Tetragonal MgZr2Ir3 from first principles

The starting structure is a guess, made by putting other elements into a known structure and scaling its cell.

How was it computed?
Our DFT code relaxed the cell in r2SCAN, with our DFT code's soft PAW datasets, plane waves to 500 eV, Gaussian smearing of 0.1 eV. A copy was also relaxed with PBEsol (our DFT code) and the machine-learned potential PET-OMat-S.

Computing times, on virtual CPUs of a shared AMD EPYC server
Method | k-points | One run
r2SCAN (our DFT code) | 11×11×4 | 41 s on 1 CPU
r2SCAN (VASP) | 11×11×4 | not given
PBEsol (our DFT code) | 11×11×4 | 23 s on 1 CPU
rMS-RPBEl (VASP) | 11×11×4 | not given
r2SCAN+SOC (our DFT code) | 11×11×4 | 37 s on 2 CPUs
HSE06 (our DFT code) | 10×10×4 | 74 s on 6 CPUs
PET-OMat-S | n/a | under 1 s on 1 CPU
One run is the wall time to compute the 6-atom cell from scratch, at fixed geometry with those k-points, plus any analysis of its bands, orbitals and charges, which differs between methods.

The density of states is a broadened average over interpolated bands, and can be 20% or more from the value at the Fermi level itself.

Where are the atoms?
The crystal is tetragonal (P4/mmm). Its primitive cell in fractional coordinates:
a, b, c = 3.323, 3.323, 9.234 Å; α, β, γ = 90°, 90°, 90°
Mg 0 0 0
Zr 0 0 0.3234
Zr 0 0 0.6766
Ir 0.5 0.5 0.5
Ir 0.5 0.5 0.1652
Ir 0.5 0.5 0.8348

What does the calculation predict?
Method | Formation energy (eV/atom) | Volume per atom (Å³) | Density of states at E_F (states/eV per atom) | Highest phonon at Γ (cm⁻¹)
r2SCAN | −0.821 | 16.99 | 0.48 | n/a
PBEsol | −0.713 | 16.69 | 0.52 | 348
PET-OMat-S | −0.764 | 17.26 | n/a | 338

It has no band gap in r2SCAN. It has none in HSE06 either.

What is known of its stability?
At 0 K, PBEsol finds almost no stiffness against one strain.